Relaxed crystal structures

CsPbAsO4 (C2), relaxed in r2SCAN:
{"group": "I2", "cell": {"a": 6.786, "b": 8.645, "c": 5.829, "beta": 86.98}, "sites": [["As", "2a", 0, 0, 0], ["Pb", "2b", 0.5, 0.7782, 0], ["Cs", "2b", 0.5, 0.2311, 0], ["O", "4c", 0.0956, 0.1114, 0.2084], ["O", "4c", 0.1857, 0.8901, 0.8853]]}

Cs2Pb2Si3O9 (R3), relaxed in r2SCAN:
{"group": "R3", "cell": {"a": 7.832, "c": 18.185}, "sites": [["Pb", "3a", 0, 0, 0.153], ["Pb", "3a", 0, 0, 0.3527], ["Cs", "3a", 0, 0, 0.5622], ["Cs", "3a", 0, 0, 0.7961], ["Si", "9b", 0.185, 0.9522, -0.0105], ["O", "9b", 0.2082, 0.9477, 0.0775], ["O", "9b", 0.3377, 0.9077, 0.9467], ["O", "9b", 0.2112, 0.1666, 0.963]]}

Cs2PbB2O5 (C2), relaxed in r2SCAN:
{"group": "C2", "cell": {"a": 8.57, "b": 6.978, "c": 6.659, "beta": 87.34}, "sites": [["Pb", "2a", 0, 0.507, 0], ["Cs", "4c", 0.773, 0.1281, 0.3842], ["B", "4c", 0.1117, 0.1022, 0.1282], ["O", "2a", 0, 0.024, 0], ["O", "4c", 0.0811, 0.2819, 0.21], ["O", "4c", 0.2331, 0.9931, 0.1793]]}

Cs2Pb2Si4O11 (C2), relaxed in r2SCAN:
{"group": "C2", "cell": {"a": 13.659, "b": 5.42, "c": 10.401, "beta": 63.65}, "sites": [["Cs", "4c", 0.3067, 0, 0.1382], ["Pb", "4c", 0.0324, 0.5149, 0.3196], ["Si", "4c", 0.0158, -0.0055, 0.144], ["Si", "4c", 0.2694, 0.4775, 0.4024], ["O", "2a", 0, -0.0675, 0], ["O", "4c", 0.8979, 0.9487, 0.2868], ["O", "4c", 0.0552, 0.2737, 0.1385], ["O", "4c", 0.1005, 0.7986, 0.1539], ["O", "4c", 0.1969, 0.4745, 0.3177], ["O", "4c", 0.2569, 0.7389, 0.4889]]}

Cs2Pb2Si4O11 (P-1), relaxed in r2SCAN:
{"group": "P-1", "cell": {"a": 7.471, "b": 5.33, "c": 10.032, "alpha": 94.83, "beta": 65.68, "gamma": 111.41}, "sites": [["Cs", "2i", 0.6434, 0.3109, 0.1138], ["Pb", "2i", 0.0843, 0.6762, 0.3411], ["Si", "2i", 0.0137, 0.0653, 0.1589], ["Si", "2i", 0.5421, 0.757, 0.3971], ["O", "1a", 0, 0, 0], ["O", "1f", 0.5, 0, 0.5], ["O", "1h", 0.5, 0.5, 0.5], ["O", "2i", 0.7928, 0.8585, 0.2864], ["O", "2i", 0.0352, 0.3741, 0.1839], ["O", "2i", 0.2015, 0.9893, 0.1622], ["O", "2i", 0.4058, 0.6789, 0.302]]}

Cs2Pb2Si4O11 (C2/m), relaxed in r2SCAN:
{"group": "C2/m", "cell": {"a": 13.496, "b": 5.495, "c": 10.402, "beta": 63.24}, "sites": [["Cs", "4i", 0.3004, 0, 0.1418], ["Pb", "4i", 0.0338, 0.5, 0.3171], ["Si", "4i", 0.0225, 0, 0.1417], ["Si", "4i", 0.2712, 0.5, 0.403], ["O", "2a", 0, 0, 0], ["O", "4i", 0.9026, 0, 0.2884], ["O", "8j", 0.0905, 0.2395, 0.1407], ["O", "4i", 0.199, 0.5, 0.3173], ["O", "4f", 0.25, 0.25, 0.5]]}

Cs2Pb2Si4O11 (Fmm2), relaxed in r2SCAN:
{"group": "Fmm2", "cell": {"a": 5.551, "b": 18.019, "c": 14.266}, "sites": [["Cs", "4a", 0, 0, 0.741], ["Cs", "4a", 0, 0, 0.4399], ["Pb", "8c", 0, 0.1904, 0.6178], ["Si", "8c", 0, 0.0865, 0.0443], ["Si", "8c", 0, 0.2038, 0.8738], ["O", "4a", 0, 0, 0.0046], ["O", "16e", 0.2441, 0.0988, 0.1014], ["O", "8c", 0, 0.1728, 0.7697], ["O", "8c", 0, 0.1333, 0.9457], ["O", "8b", 0.25, 0.25, 0.899]]}

Cs2Pb2Si4O11 (P1), relaxed in r2SCAN:
{"group": "P1", "cell": {"a": 5.323, "b": 7.42, "c": 9.386, "alpha": 85.8, "beta": 73.46, "gamma": 69.63}, "sites": [["Cs", "1a", 0.3, 0.49, 0.01], ["Cs", "1a", 0.7153, 0.8155, 0.864], ["Pb", "1a", 0.3208, 0.2289, 0.3493], ["Pb", "1a", 0.6571, 0.3311, 0.6055], ["Si", "1a", 0.9805, 0.0908, 0.1361], ["Si", "1a", 0.9563, 0.7651, 0.3693], ["Si", "1a", 0.1062, 0.1637, 0.7987], ["Si", "1a", 0.3354, 0.8157, 0.565], ["O", "1a", 0.2521, 0.1249, 0.1539], ["O", "1a", 0.6953, 0.2678, 0.1955], ["O", "1a", 0.0557, 0.5417, 0.3348], ["O", "1a", 0.9523, 0.8887, 0.2166], ["O", "1a", 0.3933, 0.2006, 0.7788], ["O", "1a", 0.8512, 0.3532, 0.7841], ["O", "1a", 0.3696, 0.6329, 0.6686], ["O", "1a", 0.1428, 1.0073, 0.6711], ["O", "1a", 1.0363, 0.0496, -0.0442], ["O", "1a", 0.1592, 0.8231, 0.4468], ["O", "1a", 0.6342, 0.8443, 0.4802]]}

Rb2Pb2Si4O11 (C2), relaxed in r2SCAN:
{"group": "C2", "cell": {"a": 13.582, "b": 5.287, "c": 10.289, "beta": 63.14}, "sites": [["Rb", "4c", 0.3131, 0, 0.1313], ["Pb", "4c", 0.0393, 0.5167, 0.315], ["Si", "4c", 0.0186, -0.0102, 0.1405], ["Si", "4c", 0.2733, 0.4685, 0.3994], ["O", "2a", 0, -0.0977, 0], ["O", "4c", 0.9042, 0.9205, 0.2902], ["O", "4c", 0.0439, 0.2861, 0.1327], ["O", "4c", 0.1125, 0.814, 0.1484], ["O", "4c", 0.2069, 0.4512, 0.3059], ["O", "4c", 0.2615, 0.7481, 0.4748]]}

Rb2Pb2Si4O11 (P-1), relaxed in r2SCAN:
{"group": "P-1", "cell": {"a": 7.377, "b": 5.27, "c": 9.785, "alpha": 95.63, "beta": 65.64, "gamma": 111.79}, "sites": [["Rb", "2i", 0.6567, 0.3101, 0.1086], ["Pb", "2i", 0.1125, 0.7012, 0.3387], ["Si", "2i", 0.029, 0.0797, 0.1573], ["Si", "2i", 0.5569, 0.7613, 0.3923], ["O", "1a", 0, 0, 0], ["O", "1f", 0.5, 0, 0.5], ["O", "1h", 0.5, 0.5, 0.5], ["O", "2i", 0.815, 0.8691, 0.2935], ["O", "2i", 0.0427, 0.3906, 0.1815], ["O", "2i", 0.2269, 1.0137, 0.1545], ["O", "2i", 0.4385, 0.6879, 0.2812]]}
